Relaxed point defects in Pb3O4 (P42/mbc)

Each is one defect in a periodic cell, named by the atoms that it adds and removes. Nearby atoms may have rearranged, and its site needn't be the most stable one. Unless it was free, the lattice is the bulk crystal's, which may come from another functional.

One O vacancy (O47Pb36), relaxed in r2SCAN:
83
Lattice="0 8.9015 6.6309 8.9015 0 6.6309 17.803 17.803 6.6309" pbc="T T T"
Pb 3.043 3.241 3.338
Pb 6.061 5.738 3.463
O 7.551 6.374 4.896
Pb 4.482 8.877 4.949
O 6.06 1.534 5.008
O 2.973 7.34 4.961
O 10.468 11.898 4.97
O 3.683 10.109 6.582
O 12.519 10.088 6.61
Pb 10.173 10.391 6.581
Pb 14.651 11.89 6.604
O 8.106 12.164 6.642
Pb 12.034 14.852 6.632
Pb 16.53 16.367 6.621
Pb 3.175 5.931 6.677
Pb 7.554 7.629 6.661
O 5.314 7.719 6.663
O 8.089 3.1 6.802
O 10.603 3.078 8.173
O 7.535 5.949 8.217
O 11.787 7.378 8.221
O 11.784 16.405 8.197
Pb 13.337 8.915 8.278
Pb 4.486 8.989 8.291
O 14.858 10.44 8.269
O 5.997 10.539 8.325
O 10.418 11.791 8.265
Pb 8.937 13.367 8.323
Pb 17.812 13.368 8.305
O 16.292 14.895 8.281
Pb 8.846 4.28 8.39
O 10.287 14.234 9.759
O 10.068 5.268 9.93
O 5.687 8.093 9.91
O 14.543 8.078 9.885
O 12.152 9.681 9.929
Pb 16.367 10.166 9.887
Pb 11.89 12.003 9.928
O 19.003 14.229 9.941
Pb 14.808 14.656 9.909
Pb 10.344 16.499 9.897
Pb 19.307 16.545 9.947
O 14.523 16.978 9.919
O 12.158 18.705 9.938
Pb 16.319 19.005 9.939
Pb 10.377 7.606 9.951
Pb 7.556 10.398 9.988
O 16.626 12.507 9.952
O 21.114 18.717 9.953
O 16.612 21.331 10.043
O 7.84 12.689 10.117
O 10.392 11.597 11.446
O 14.998 10.313 11.64
Pb 17.809 13.374 11.604
O 16.253 14.868 11.594
O 11.84 16.27 11.576
O 20.81 16.288 11.56
Pb 13.323 17.833 11.563
Pb 22.316 17.838 11.586
O 19.337 20.749 11.592
Pb 17.812 22.262 11.646
O 14.933 19.239 11.658
Pb 9.232 13.574 11.753
Pb 10.223 10.367 13.237
Pb 14.693 11.882 13.203
O 18.611 14.612 13.239
Pb 12.423 14.925 13.24
O 14.117 16.514 13.24
O 21.432 19.042 13.211
Pb 16.53 16.294 13.271
O 23.129 16.656 13.259
Pb 19.131 19.278 13.252
Pb 23.633 20.83 13.268
O 16.963 21.077 13.289
O 18.658 23.468 13.275
O 16.247 14.822 14.89
Pb 22.238 17.86 14.887
O 19.356 20.764 14.905
O 20.758 25.258 14.912
O 23.715 19.394 14.981
Pb 23.773 23.62 16.512
Pb 20.819 21.02 16.558
O 25.197 23.795 18.215

One interstitial H atom (HO32Pb24, charge +1), loosely relaxed in r2SCAN:
57
Lattice="0 8.9015 -6.6309 8.9015 0 -6.6309 -8.9015 0 -6.6309" pbc="T T T"
O -3.28 8.058 -16.578
Pb 1.437 7.584 -16.511
Pb -0.041 4.406 -14.963
O -1.375 6.09 -14.931
O 2.992 7.302 -14.91
Pb -4.529 8.88 -14.94
Pb 1.266 1.397 -13.278
O -0.922 3.368 -13.27
O 1.132 5.499 -13.254
Pb -5.829 5.908 -13.254
Pb 3.609 5.926 -13.262
O -3.712 7.635 -13.259
Pb -1.487 7.614 -13.258
O 5.283 7.697 -13.265
H 0.927 6.448 -13.236
O -2.958 1.533 -11.601
O 1.429 2.853 -11.583
Pb -0.056 4.386 -11.563
O 7.284 5.911 -11.624
O -1.38 6.077 -11.593
O 2.965 7.326 -11.644
O -6.084 7.418 -11.626
Pb -1.478 1.231 -9.962
Pb 2.949 3.178 -9.97
O 7.638 3.589 -9.958
O 1.17 5.246 -9.954
O -7.731 5.256 -9.958
Pb -2.98 5.757 -10.018
Pb 1.432 7.571 -10.016
O -3.275 8.073 -9.971
O 3.192 0.833 -9.92
Pb -5.947 3.177 -9.943
O -1.267 3.58 -9.921
Pb 5.92 5.74 -9.867
Pb 4.432 0.01 -8.297
O 5.954 1.52 -8.284
O -7.436 2.898 -8.295
O 1.537 2.971 -8.26
Pb -0.047 4.432 -8.284
O -1.593 5.939 -8.281
O 2.84 7.379 -8.292
O -2.888 1.369 -8.23
Pb -3.148 2.911 -6.651
O -5.334 1.193 -6.642
O 3.608 1.212 -6.633
Pb 1.261 1.472 -6.641
Pb 5.63 2.98 -6.636
O -0.836 3.19 -6.637
O 0.747 5.667 -6.627
Pb -1.267 7.402 -6.621
Pb -4.536 -0.001 -4.961
Pb 4.426 0.013 -4.97
O -2.931 1.433 -5.007
O 1.51 2.939 -4.988
Pb -0.053 4.424 -4.98
O 3.2 0.835 -3.33
Pb -1.487 1.242 -3.311

One interstitial H atom (HO32Pb24, charge -1), loosely relaxed in r2SCAN:
57
Lattice="0 8.9015 -6.6309 8.9015 0 -6.6309 -8.9015 0 -6.6309" pbc="T T T"
O -3.287 7.964 -16.582
Pb 1.416 7.606 -16.468
Pb -0.037 4.455 -14.952
O -1.523 6.012 -14.967
O 3.066 7.119 -15.018
Pb -4.488 8.857 -14.954
Pb 4.398 8.855 -14.898
O -0.94 3.262 -13.319
O 0.88 5.546 -13.281
O -3.702 7.699 -13.277
O 5.281 7.675 -13.266
Pb 3.184 5.807 -13.233
Pb -1.429 7.47 -13.247
Pb -5.845 6.004 -13.147
O -2.855 1.429 -11.676
O 7.164 5.774 -11.689
O 2.893 7.356 -11.673
O -6.255 7.594 -11.675
O 1.378 2.754 -11.561
Pb -0.052 4.397 -11.648
O -1.6 5.925 -11.639
Pb 4.469 8.837 -11.595
Pb -1.391 1.267 -10.005
Pb 2.973 3.008 -9.961
Pb -6.039 3.096 -10.048
O -7.762 5.191 -10.045
O 1.173 5.293 -10.048
Pb 1.431 7.62 -10.021
O -1.16 3.56 -9.933
O 7.601 3.59 -9.921
Pb 5.834 5.624 -9.893
Pb -3.033 5.859 -9.899
O -3.122 8.11 -9.788
O 2.756 0.809 -9.385
O -2.909 1.469 -8.401
O 5.707 1.702 -8.423
O -7.475 2.887 -8.37
Pb 0.038 4.518 -8.331
O -1.465 6.044 -8.328
O 2.833 7.358 -8.298
O 1.752 3.244 -8.11
O -5.303 1.406 -6.93
Pb 1.37 1.432 -6.865
Pb -3.248 2.974 -6.849
O -0.865 3.237 -6.789
Pb -7.583 1.382 -6.723
Pb 5.628 3.002 -6.585
O 0.723 5.674 -6.566
O 3.627 1.183 -6.544
Pb -1.276 7.372 -6.54
H -1.371 1.776 -5.758
O -2.195 1.512 -5.291
O 1.294 2.694 -4.956
Pb -0.112 4.339 -5.01
Pb -4.571 0.193 -4.937
O 3.216 0.764 -3.364
Pb -1.437 1.248 -3.075

One interstitial H atom (HO32Pb24, atomic moments summing to 0.9 μB), loosely relaxed in r2SCAN:
57
Lattice="0 8.9015 -6.6309 8.9015 0 -6.6309 -8.9015 0 -6.6309" pbc="T T T"
Pb 1.423 7.541 -16.624
O -3.277 8.049 -16.594
O -1.395 6.083 -15.023
Pb 0.026 4.47 -14.931
O 2.887 7.332 -14.94
O -3.632 7.611 -13.43
Pb 1.33 1.454 -13.314
O -0.867 3.248 -13.322
Pb 3.14 5.892 -13.263
Pb -1.325 7.438 -13.253
O 5.253 7.702 -13.292
O 0.822 5.64 -13.234
O -2.892 1.468 -11.668
O 7.179 5.811 -11.666
O -1.647 5.884 -11.673
O 1.427 2.849 -11.573
Pb -0.051 4.42 -11.618
O -6 7.226 -11.607
O 2.922 7.353 -11.604
Pb -4.47 8.795 -11.614
Pb 4.438 8.884 -11.615
Pb -5.988 3.154 -10.081
Pb -1.477 1.275 -9.956
Pb 2.975 3.113 -9.976
O -1.234 3.591 -9.951
O -7.739 5.21 -10.04
O 1.148 5.293 -9.976
Pb 1.398 7.617 -10.004
O 3.131 0.813 -9.882
O 7.66 3.577 -9.87
Pb 5.866 5.729 -9.854
Pb -3.035 5.765 -9.914
O -3.157 8.092 -9.844
O -3.027 1.587 -8.388
O 5.788 1.657 -8.363
Pb -4.505 -0.001 -8.323
Pb 4.39 0 -8.295
O -7.28 3.013 -8.257
Pb -0.027 4.44 -8.309
O -1.518 5.99 -8.303
O 1.583 3.008 -8.234
O 2.764 7.469 -8.249
Pb -3.345 3.03 -6.762
O -5.24 1.297 -6.666
Pb 1.287 1.385 -6.734
O -0.947 3.205 -6.715
Pb 3.074 5.872 -6.71
O 3.567 1.197 -6.604
Pb 5.708 3.027 -6.6
O 0.751 5.589 -6.589
Pb -1.327 7.38 -6.573
H -1.56 1.722 -5.719
O -2.371 1.528 -5.193
Pb -0.132 4.347 -4.99
O 1.284 2.712 -4.923
O 3.207 0.826 -3.351
Pb -1.406 1.268 -3.065

One interstitial Ag atom (AgO32Pb24, charge +1), loosely relaxed in r2SCAN:
57
Lattice="0 8.9015 -6.6309 8.9015 0 -6.6309 -8.9015 0 -6.6309" pbc="T T T"
Pb 1.403 7.615 -16.588
O -3.263 8.066 -16.546
Pb -0.006 4.425 -14.938
O -1.592 5.893 -14.919
O 2.872 7.426 -14.908
Pb -4.509 8.892 -14.916
Pb 4.477 8.871 -14.939
Pb 1.232 1.443 -13.322
O -0.806 3.169 -13.304
Pb -5.775 5.903 -13.256
O -3.684 7.685 -13.268
O 5.251 7.668 -13.258
O 0.717 5.661 -13.223
Pb 3.066 5.973 -13.242
Pb -1.356 7.195 -13.207
O -1.748 5.718 -11.681
O -2.898 1.504 -11.613
Pb -0.062 4.356 -11.594
O 7.318 5.974 -11.593
O -6.046 7.402 -11.624
O 2.842 7.493 -11.643
Pb -4.504 8.894 -11.608
O 1.413 2.794 -11.545
Pb -5.938 3.195 -10.011
Pb 2.949 3.17 -9.974
O -7.748 5.288 -9.968
O 1.154 5.269 -9.999
Pb 5.838 5.734 -9.957
O -3.263 8.042 -10.006
O 3.256 0.845 -9.922
Pb -1.474 1.28 -9.931
O -1.246 3.586 -9.899
O 7.669 3.582 -9.936
Pb -3.056 5.712 -9.862
Pb 1.389 7.598 -9.945
O -1.455 6.092 -8.37
O 6.024 1.449 -8.266
O -7.299 3.003 -8.251
Pb -0.037 4.472 -8.283
O 2.878 7.36 -8.307
O -2.963 1.548 -8.215
O 1.544 2.994 -8.245
Pb 1.498 1.438 -6.666
Pb 5.752 2.981 -6.653
O -1.068 3.349 -6.656
Ag -1.259 1.016 -6.634
O -5.307 1.241 -6.624
O 3.706 1.256 -6.635
Pb -3.497 3.09 -6.636
O 0.793 5.636 -6.613
Pb -1.302 7.464 -6.604
Pb 4.467 0.001 -4.954
O -2.967 1.569 -5.029
O 1.422 2.875 -4.969
Pb -0.08 4.436 -4.985
O 3.255 0.87 -3.312
Pb -1.468 1.283 -3.329

One interstitial Ag atom (AgO32Pb24, charge +3), loosely relaxed in r2SCAN:
57
Lattice="0 8.9015 -6.6309 8.9015 0 -6.6309 -8.9015 0 -6.6309" pbc="T T T"
Pb 1.399 7.608 -16.665
O -3.277 8.028 -16.592
Pb 4.422 8.9 -14.953
Pb 0.003 4.427 -14.936
O -1.585 5.944 -14.942
O 2.775 7.53 -14.889
Pb -4.45 8.848 -14.916
Pb 1.298 1.466 -13.269
O -0.819 3.24 -13.267
O 0.685 5.742 -13.264
Pb -5.789 5.835 -13.263
Pb -1.32 7.219 -13.264
O -3.563 7.655 -13.265
O 5.193 7.72 -13.252
Pb 3.049 6.049 -13.245
O 2.725 7.599 -11.67
O -3.007 1.558 -11.605
O 1.581 2.961 -11.641
Pb 0.001 4.425 -11.596
O -1.585 5.943 -11.587
O 7.266 5.929 -11.626
O -5.962 7.334 -11.62
Pb -4.45 8.847 -11.609
O 3.277 0.879 -9.994
Pb -1.479 1.282 -10.022
Pb -5.929 3.192 -9.968
O -1.242 3.595 -9.975
O -7.749 5.266 -9.982
Pb 5.832 5.72 -9.961
Pb 2.968 3.175 -9.927
O 7.667 3.586 -9.92
O 1.149 5.268 -9.921
Pb -3.065 5.709 -9.935
Pb 1.391 7.608 -9.856
O -3.273 8.016 -9.948
O 5.921 1.517 -8.276
O 1.454 2.853 -8.304
Pb -0.094 4.418 -8.291
O -1.642 5.926 -8.261
O 2.966 7.307 -8.308
O -2.86 1.465 -8.179
O -7.306 2.978 -8.247
Ag -1.164 1.028 -6.64
O -5.259 1.186 -6.63
O 3.58 1.266 -6.642
Pb 1.484 1.473 -6.628
Pb -3.521 3.031 -6.629
Pb 5.752 3.036 -6.647
O -1.05 3.244 -6.631
O 0.769 5.563 -6.635
Pb -1.389 7.416 -6.628
O -2.862 1.465 -5.08
O 1.469 2.863 -4.969
Pb -0.094 4.417 -4.974
Pb 4.411 0.023 -4.94
O 3.277 0.896 -3.253
Pb -1.473 1.273 -3.249

One interstitial Ag atom (AgO32Pb24, charge -1), loosely relaxed in r2SCAN:
57
Lattice="0 8.9015 -6.6309 8.9015 0 -6.6309 -8.9015 0 -6.6309" pbc="T T T"
Pb 1.453 7.589 -16.584
O -3.28 8.077 -16.604
O -1.329 6.094 -15.065
O 3.026 7.246 -14.979
Pb 0.084 4.469 -14.928
Pb -4.513 8.877 -14.937
Pb 4.471 8.894 -14.896
O -3.692 7.332 -13.677
O -0.839 3.248 -13.336
O 0.773 5.667 -13.197
Pb 3.127 5.96 -13.165
Pb -1.463 7.199 -13.216
O 5.205 7.688 -13.187
O -1.773 5.69 -11.68
O -6.236 7.329 -11.738
O 2.765 7.554 -11.659
O -2.861 1.485 -11.644
O 1.547 2.881 -11.61
Pb -0.036 4.351 -11.601
O 7.3 5.99 -11.597
Pb -4.379 8.762 -11.605
Pb -5.932 3.263 -10.052
Pb -1.456 1.149 -9.952
O -1.158 3.438 -9.966
O -7.668 5.227 -10.021
O 0.994 5.384 -9.963
Pb 1.285 7.682 -9.995
Pb 3.057 3.018 -9.931
O 7.69 3.701 -9.882
Pb -3.166 5.832 -9.86
Pb 5.909 5.753 -9.87
O 3.126 0.78 -9.782
O -2.914 8.043 -9.536
O 5.792 1.721 -8.329
O -7.234 3.028 -8.254
O 1.557 2.977 -8.253
Pb -0.085 4.379 -8.311
O 2.695 7.505 -8.311
O -2.866 1.458 -8.202
O -1.768 5.711 -8.163
O -5.25 1.295 -6.732
Pb -7.519 1.429 -6.693
Pb 1.449 1.431 -6.676
Pb -3.448 3.112 -6.703
O 0.678 5.63 -6.683
Pb 3.034 5.932 -6.736
Pb -1.362 7.364 -6.721
O 3.658 1.267 -6.6
Pb 5.732 3.071 -6.558
O -0.991 3.262 -6.638
Ag -1.311 0.977 -6.42
O -2.87 1.866 -4.952
O 1.416 2.869 -4.979
Pb -0.094 4.444 -4.999
Pb 4.434 0.039 -4.946
O 3.28 0.928 -3.322
Pb -1.537 1.401 -3.221

One interstitial Ag atom (AgO32Pb24, charge +2, atomic moments summing to 0.9 μB), loosely relaxed in r2SCAN:
57
Lattice="0 8.9015 -6.6309 8.9015 0 -6.6309 -8.9015 0 -6.6309" pbc="T T T"
Pb 1.398 7.609 -16.617
O -3.271 8.047 -16.566
Pb 0.004 4.433 -14.934
O -1.577 5.928 -14.94
O 2.839 7.455 -14.906
Pb -4.487 8.875 -14.919
Pb 4.453 8.876 -14.946
Pb 1.259 1.453 -13.305
O -0.813 3.197 -13.294
Pb -5.783 5.882 -13.259
O -3.641 7.663 -13.27
O 5.231 7.695 -13.256
O 0.704 5.699 -13.235
Pb 3.056 5.999 -13.24
Pb -1.358 7.211 -13.236
O -1.692 5.805 -11.655
O -2.95 1.53 -11.614
O 1.469 2.85 -11.576
Pb -0.036 4.385 -11.598
O 7.282 5.943 -11.618
O -6.021 7.382 -11.627
O 2.801 7.527 -11.647
Pb -4.484 8.871 -11.606
Pb -1.479 1.28 -9.975
Pb -5.927 3.203 -9.988
Pb 2.958 3.171 -9.959
O -7.746 5.278 -9.978
O 1.149 5.267 -9.967
Pb 5.833 5.729 -9.958
O -3.267 8.026 -9.984
O 3.271 0.863 -9.95
O -1.247 3.592 -9.93
O 7.676 3.581 -9.924
Pb -3.066 5.71 -9.891
Pb 1.386 7.596 -9.912
O 5.972 1.478 -8.272
O 1.517 2.945 -8.261
Pb -0.062 4.449 -8.286
O -1.529 6.03 -8.329
O 2.899 7.354 -8.298
O -2.909 1.5 -8.191
O -7.284 3.012 -8.234
Pb 5.756 3.007 -6.655
Ag -1.197 1.032 -6.63
O -5.281 1.22 -6.623
O 3.634 1.248 -6.639
Pb 1.494 1.47 -6.645
Pb -3.514 3.052 -6.634
O -1.057 3.295 -6.646
O 0.775 5.606 -6.62
Pb -1.334 7.445 -6.61
O -2.905 1.507 -5.063
O 1.452 2.879 -4.97
Pb -0.089 4.428 -4.979
Pb 4.442 0.008 -4.949
O 3.27 0.891 -3.29
Pb -1.468 1.277 -3.285

One interstitial F atom (FO32Pb24, charge -1), relaxed in r2SCAN:
57
Lattice="0 8.9015 -6.6309 8.9015 0 -6.6309 -8.9015 0 -6.6309" pbc="T T T"
Pb 1.429 7.62 -16.579
O -3.227 8.054 -16.565
Pb -0.052 4.421 -14.981
O -1.642 5.839 -14.946
O 2.884 7.417 -14.901
Pb -4.431 8.881 -14.888
Pb 1.275 1.446 -13.292
O -0.878 3.228 -13.3
O 0.807 5.633 -13.332
Pb 3.115 5.93 -13.256
Pb -1.274 7.471 -13.342
O 5.272 7.701 -13.267
Pb -5.71 5.907 -13.218
O -3.615 7.727 -13.193
Pb -0.05 4.461 -11.664
O -1.557 6.004 -11.657
O -2.902 1.479 -11.606
O 1.472 2.923 -11.646
O 7.424 6.024 -11.627
O -5.988 7.41 -11.584
O 2.898 7.378 -11.58
Pb 4.445 8.876 -11.574
O 7.706 3.609 -10.058
O 1.16 5.321 -10.053
Pb -5.925 3.137 -9.979
Pb 2.997 3.212 -10.036
O -1.22 3.618 -9.977
O -7.706 5.299 -9.969
Pb 5.888 5.71 -10.033
Pb -3.011 5.79 -9.98
O 3.201 0.872 -9.944
Pb -1.449 1.298 -9.935
Pb 1.422 7.663 -9.904
O -3.276 8.101 -9.9
Pb 0.022 4.496 -8.352
Pb 4.396 0.052 -8.256
O -2.931 1.528 -8.282
O 5.814 1.64 -8.293
O -7.418 2.904 -8.338
O 1.61 3.078 -8.331
O -1.536 5.987 -8.318
O 3.036 7.311 -8.274
Pb 1.244 1.452 -6.71
O -0.831 3.286 -6.699
O 0.853 5.695 -6.671
Pb -1.302 7.473 -6.672
O -5.3 1.222 -6.623
Pb -3.139 2.996 -6.62
Pb 5.687 3.014 -6.574
O 3.591 1.196 -6.548
F 0.007 0.018 -4.989
O -2.902 1.525 -4.965
O 1.533 2.928 -5.032
Pb 0.025 4.467 -5.033
Pb -4.462 0.04 -4.944
O 3.256 0.83 -3.278
Pb -1.456 1.263 -3.265

One interstitial F atom (FO32Pb24, charge +1), relaxed in r2SCAN:
57
Lattice="0 8.9015 -6.6309 8.9015 0 -6.6309 -8.9015 0 -6.6309" pbc="T T T"
Pb 1.495 7.659 -16.664
O -3.25 8.066 -16.641
O -1.331 6.235 -15.125
Pb 0.091 4.496 -14.951
O 2.901 7.408 -14.946
O -0.81 3.298 -13.346
Pb -5.78 5.85 -13.256
O 5.194 7.646 -13.264
O -3.406 7.776 -13.257
O 0.595 5.807 -13.179
Pb 3.122 6.027 -13.22
Pb -1.436 6.992 -13.177
F -0.522 8.605 -12.204
O 7.211 5.84 -11.711
O -2.903 1.538 -11.61
O 1.48 2.829 -11.586
Pb -0.044 4.334 -11.571
O -1.82 5.669 -11.622
O -5.841 7.376 -11.614
O 2.846 7.51 -11.615
Pb -5.896 3.191 -10.058
Pb 3.036 3.187 -10.008
O -7.694 5.315 -10.017
O 1.119 5.359 -10.044
Pb 5.872 5.746 -9.957
O 3.237 0.869 -9.934
Pb -1.435 1.24 -9.947
O -1.169 3.556 -9.881
O 7.692 3.69 -9.866
Pb 1.447 7.692 -9.897
O -3.236 8.067 -9.947
Pb -3.124 5.779 -9.763
Pb -4.409 0 -8.317
Pb 4.435 0.031 -8.283
O -2.886 1.488 -8.283
Pb 0.027 4.529 -8.3
O -1.471 6.079 -8.319
O 3.047 7.325 -8.301
O 6.013 1.461 -8.247
O -7.151 3.146 -8.18
O 1.694 3.179 -8.221
Pb -7.563 1.48 -6.737
Pb 1.257 1.5 -6.74
Pb -3.151 3.02 -6.681
Pb 5.713 2.973 -6.658
O -0.829 3.27 -6.688
O -5.247 1.16 -6.644
O 3.643 1.269 -6.626
O 0.825 5.704 -6.579
Pb -1.355 7.47 -6.573
Pb -4.406 0.057 -4.953
Pb 4.426 0.059 -4.978
Pb -0.052 4.433 -4.986
O -3.006 1.675 -4.886
O 1.365 2.808 -4.898
O 3.25 0.879 -3.28
Pb -1.433 1.311 -3.334

One interstitial F atom (FO32Pb24, atomic moments summing to 0.9 μB), relaxed in r2SCAN:
57
Lattice="0 8.9015 -6.6309 8.9015 0 -6.6309 -8.9015 0 -6.6309" pbc="T T T"
Pb 1.451 7.629 -16.613
O -3.238 8.064 -16.616
O -1.394 6.097 -15.11
Pb 0.051 4.476 -14.966
O 2.896 7.388 -14.93
Pb -4.416 8.891 -14.915
Pb 1.316 1.463 -13.35
O -0.848 3.273 -13.345
O 5.242 7.691 -13.265
O 0.763 5.698 -13.249
Pb -5.759 5.882 -13.211
Pb 3.124 5.956 -13.232
Pb -1.313 7.312 -13.239
O -3.517 7.771 -13.214
F -0.226 8.681 -11.756
O -1.691 5.835 -11.694
O 7.235 5.853 -11.735
O -2.942 1.545 -11.595
O 1.431 2.837 -11.588
Pb -0.052 4.403 -11.629
O -5.946 7.432 -11.616
O 2.88 7.428 -11.589
Pb -5.918 3.161 -10.056
O 1.153 5.326 -10.05
Pb -1.45 1.288 -9.958
Pb 2.995 3.202 -10.027
O -7.684 5.293 -10.037
Pb 5.881 5.734 -9.973
O 3.215 0.878 -9.927
O -1.215 3.617 -9.928
O 7.693 3.662 -9.932
Pb -3.037 5.778 -9.89
Pb 1.444 7.668 -9.892
O -3.263 8.091 -9.933
O -1.455 6.088 -8.358
Pb 4.407 0.029 -8.269
O -2.892 1.493 -8.273
O 5.915 1.531 -8.252
O 1.658 3.127 -8.257
Pb 0.027 4.519 -8.328
O 3.055 7.308 -8.269
O -7.234 3.063 -8.243
Pb 1.23 1.462 -6.746
Pb -3.156 3.011 -6.656
O -0.835 3.268 -6.716
O -5.269 1.211 -6.633
O 3.579 1.221 -6.592
Pb 5.701 3.005 -6.63
O 0.832 5.685 -6.61
Pb -1.333 7.466 -6.604
Pb 4.424 0.019 -4.964
Pb -0.039 4.426 -5.012
Pb -4.442 0.065 -4.944
O -2.95 1.617 -4.916
O 1.388 2.804 -4.95
O 3.247 0.848 -3.272
Pb -1.445 1.292 -3.28

One interstitial P atom (O32PPb24, charge -3), loosely relaxed in r2SCAN:
57
Lattice="0 8.9015 -6.6309 8.9015 0 -6.6309 -8.9015 0 -6.6309" pbc="T T T"
Pb 1.576 7.36 -17.214
O -3.428 8.413 -16.577
O -1.417 6.185 -14.988
Pb 4.503 8.743 -14.976
Pb -0.019 4.549 -14.856
O 2.893 7.3 -14.909
O -3.525 7.837 -13.624
Pb -5.598 6.031 -13.364
Pb 1.314 1.43 -13.184
O -0.908 3.293 -13.214
O 0.831 5.664 -13.204
Pb 3.187 5.926 -13.219
Pb -1.255 7.49 -13.219
O 5.176 7.761 -13.115
O -3.201 1.778 -11.673
O 1.476 2.899 -11.564
Pb -0.039 4.479 -11.557
O -1.668 5.935 -11.643
O 2.893 7.408 -11.57
O 7.317 6.632 -11.359
O -5.263 7.115 -11.428
Pb 3.161 3.115 -10.11
Pb -6.22 3.201 -10.108
O 1.277 5.386 -10.096
Pb -1.722 1.45 -10.006
Pb 1.356 7.68 -10.017
O -1.187 3.716 -9.908
O -7.75 5.176 -9.931
Pb -3.197 5.513 -9.94
O 3.236 0.835 -9.822
Pb 5.836 6.143 -9.842
O 7.52 3.575 -9.533
O -2.882 7.673 -9.387
O -3.315 2.023 -8.525
O 1.794 2.929 -8.43
Pb -4.636 0.258 -8.287
O 5.879 1.497 -8.285
O -7.35 2.976 -8.213
Pb 0.261 4.485 -8.219
O 2.725 7.626 -8.233
Pb 1.421 0.748 -7.984
O -2.497 5.183 -7.652
Pb -1.628 7.172 -6.924
O 3.388 1.059 -6.81
O -0.73 2.371 -6.818
Pb 5.699 3.142 -6.812
Pb -2.983 3.217 -6.679
O -5.362 1.263 -6.534
O 1.242 6.172 -5.919
P -0.016 1.515 -5.678
Pb 4.229 0.185 -5.03
Pb -0.341 4.722 -4.994
Pb -4.007 0.062 -4.944
O -1.243 1.039 -4.812
O 0.831 2.441 -4.73
O 2.997 0.915 -3.354
Pb -0.984 1.41 -2.562

One interstitial P atom (O32PPb24, charge -1), loosely relaxed in r2SCAN:
57
Lattice="0 8.9015 -6.6309 8.9015 0 -6.6309 -8.9015 0 -6.6309" pbc="T T T"
Pb 1.441 7.567 -16.479
O -3.18 8.144 -16.452
O 1.501 5.357 -16.107
Pb 4.667 8.875 -14.861
Pb 0.018 4.511 -14.839
O -1.506 6.049 -14.833
O 2.965 7.507 -14.75
Pb 3.178 5.884 -13.299
Pb -5.769 6.055 -13.296
O -3.657 7.759 -13.306
Pb 1.304 1.408 -13.227
O -0.784 3.22 -13.245
O 5.386 7.621 -13.217
Pb -3.16 2.973 -13.102
O 0.882 5.604 -13.142
Pb -1.394 7.439 -13.099
O -2.703 1.373 -11.631
O 1.571 2.881 -11.556
Pb 0.007 4.39 -11.558
O -1.647 5.808 -11.56
O -6.108 7.445 -11.597
Pb 4.599 8.8 -11.572
O 3.091 7.237 -11.539
O 7.654 6.336 -11.439
Pb -6.397 2.8 -10.33
O 1.227 5.303 -9.989
Pb 6.075 5.762 -9.961
Pb 1.491 7.633 -10.049
Pb 3.02 3.235 -9.86
O -1.109 3.534 -9.896
Pb -3.093 5.638 -9.876
Pb -1.43 1.222 -9.796
O 7.644 3.763 -9.806
O -3.181 7.89 -9.799
O 3.054 0.992 -9.358
O -7.72 2.606 -8.581
O -3.141 1.798 -8.47
Pb -4.479 0.08 -8.274
O 5.938 1.678 -8.26
Pb 0.036 4.516 -8.312
O 2.851 7.537 -8.271
O -1.693 5.776 -8.161
O 1.618 3.107 -8.122
Pb 1.687 0.899 -7.414
O 0.81 5.972 -6.95
O -5.338 1.505 -6.875
Pb -1.156 7.465 -6.758
Pb -3.557 3.079 -6.746
O -1.038 3.374 -6.615
O 3.761 1.192 -6.465
P -0.783 1.831 -6.177
O -2.115 1.63 -5.311
O 0.419 1.847 -5.134
Pb -4.468 0.127 -4.856
Pb 0.252 4.723 -4.925
O 3.226 0.722 -3.411
Pb -1.122 1.525 -2.972

One interstitial P atom (O32PPb24, charge +1), loosely relaxed in r2SCAN:
57
Lattice="0 8.9015 -6.6309 8.9015 0 -6.6309 -8.9015 0 -6.6309" pbc="T T T"
Pb 1.287 7.391 -16.496
Pb -4.581 8.241 -15.117
O -1.365 6.019 -14.962
Pb -0.068 4.297 -14.896
O 2.715 7.395 -14.783
O 5.145 7.629 -13.376
Pb 0.842 1.445 -13.182
O -0.886 3.084 -13.198
O 0.812 5.447 -13.218
Pb 3.119 5.906 -13.193
Pb -0.737 7.346 -13.243
Pb 7.415 7.375 -12.998
O -2.967 8.391 -12.945
O 6.948 5.424 -11.887
O -1.568 5.955 -11.646
Pb 4.48 8.87 -11.635
O 1.404 2.849 -11.52
Pb -0.115 4.381 -11.514
O -3.106 1.694 -11.428
O 3.029 7.248 -11.425
O -5.975 7.105 -11.323
O 6.135 7.945 -10.569
Pb -1.324 1.185 -10.145
Pb -3.164 6.03 -10.108
O -3.485 8.321 -10.075
Pb 2.979 3.267 -9.962
O 1.129 5.427 -10
Pb 1.342 7.816 -10.024
Pb -5.962 2.902 -9.904
O 7.567 3.527 -9.893
O -7.788 5.101 -9.923
Pb 5.923 5.719 -9.883
O -1.123 3.544 -9.801
O 2.92 0.999 -9.597
Pb 4.301 0.018 -8.284
O -7.532 2.689 -8.273
Pb 0.079 4.67 -8.305
O 5.941 1.464 -8.23
O -1.72 5.926 -8.194
O 1.837 3.427 -8.061
O 2.213 7.605 -7.948
O -1.548 0.929 -7.774
O -3.987 1.434 -7.575
Pb 1.316 1.561 -6.894
Pb -2.885 4.08 -6.94
P -2.733 0.942 -6.801
O -0.762 3.37 -6.807
O 3.646 1.243 -6.565
Pb 5.563 2.958 -6.616
Pb 2.842 5.903 -6.577
O 0.657 5.714 -6.367
O -2.585 1.852 -5.553
Pb -5.097 0.206 -4.96
O 1.362 2.648 -4.89
Pb -0.068 4.222 -4.924
O 3.189 0.637 -3.35
Pb -1.645 1.162 -3.367
